Relaxed surfaces of ReSb5S4O28 (R3)

Miller indices refer to the conventional cell with roughly a = 4.9 Å, c = 67.3 Å. A slab's termination, or an adsorbate's site, needn't be the most stable one. Unless it was free, the lattice is the bulk crystal's, which may come from another functional.

A (0001) slab (28 O, 1 Re, 4 S and 5 Sb atoms), relaxed in r2SCAN+rVV10 with the first 20 atoms held:
38
Lattice="4.8653 0 0 -2.4327 4.2135 0 0 0 36.5086" pbc="T T F"
Sb 2.433 1.404 12.579
O 1.401 0.189 13.873
O 4.001 1.119 13.873
O 1.896 2.905 13.873
S 0 0 14.417
O 0 0 15.828
O 0 2.809 16.236
S 0 2.809 17.645
O -0.858 1.688 18.197
O 1.4 2.627 18.197
O -0.542 4.112 18.197
Sb 2.433 1.404 19.471
O 3.371 0.092 20.496
O 0.827 1.248 20.496
O 3.1 2.873 20.496
Re 0 0 21.671
O -0.632 1.387 22.65
O 1.548 2.973 22.65
O -0.916 4.067 22.65
Sb 0 2.809 23.935
O 0 0 7.252
S 0 0 8.66
O -0.548 1.304 9.213
O 1.577 3.087 9.213
O -1.029 4.036 9.213
Sb 0 2.809 10.499
O 0.833 1.445 11.54
O -1.598 2.769 11.54
O 0.765 4.213 11.54
O 3.216 0 24.967
O 0.825 1.429 24.967
O -1.608 2.785 24.967
Sb 2.433 1.404 25.999
O 1.405 0.179 27.289
O 4.008 1.127 27.289
O 1.885 2.907 27.289
S 0 0 27.84
O 0 0 29.248

A (0001) slab (56 O, 2 Re, 8 S and 10 Sb atoms), relaxed in r2SCAN+rVV10 with the first 42 atoms held:
76
Lattice="4.8653 0 0 -2.4327 4.2135 0 0 0 58.9047" pbc="T T F"
S 0 2.809 17.645
O -0.858 1.688 18.197
O 1.4 2.627 18.197
O -0.542 4.112 18.197
Sb 2.433 1.404 19.471
O 3.371 0.092 20.496
O 0.827 1.248 20.496
O 3.1 2.873 20.496
Re 0 0 21.671
O -0.632 1.387 22.65
O 1.548 2.973 22.65
O -0.916 4.067 22.65
Sb 0 2.809 23.935
O 0.822 1.43 24.973
O -1.605 2.787 24.973
O 0.783 4.21 24.973
Sb 2.433 1.404 25.997
O 1.402 0.191 27.296
O 3.999 1.119 27.296
O 1.897 2.904 27.296
S 0 0 27.837
O 0 0 29.249
O 0 2.809 29.656
S 0 2.809 31.064
O -0.86 1.688 31.615
O 1.401 2.625 31.615
O -0.541 4.115 31.615
Sb 2.433 1.404 32.895
O 3.265 0.042 33.942
O 0.837 1.365 33.942
O 3.197 2.806 33.942
Sb 0 0 34.975
O -0.537 1.501 36.27
O 1.401 2.998 36.27
O -0.865 3.928 36.27
S 0 2.809 36.813
O 0 2.809 38.224
O 2.433 1.404 38.633
S 2.433 1.404 40.041
O 1.575 0.284 40.593
O 3.832 1.222 40.593
O 1.891 2.708 40.593
O 0 0 7.245
S 0 0 8.653
O -0.548 1.305 9.206
O 1.577 3.087 9.206
O -1.029 4.036 9.206
Sb 0 2.809 10.492
O 0.834 1.445 11.533
O -1.598 2.769 11.533
O 0.764 4.213 11.533
Sb 2.433 1.404 12.573
O 1.401 0.187 13.86
O 4.003 1.12 13.86
O 1.894 2.907 13.86
S 0 0 14.407
O 0 0 15.817
O 0 2.809 16.235
Sb 0 0 41.873
O 0.669 1.47 42.892
O -1.494 2.9 42.892
O 0.826 4.058 42.892
Re 0 2.809 44.071
O -0.886 1.569 45.046
O 1.517 2.661 45.046
O -0.631 4.197 45.046
Sb 2.433 1.404 46.338
O 3.258 0.024 47.368
O 0.824 1.381 47.368
O 3.216 2.809 47.368
Sb 0 0 48.4
O -0.548 1.503 49.69
O 1.405 2.988 49.69
O -0.857 3.936 49.69
S 0 2.809 50.241
O 0 2.809 51.649
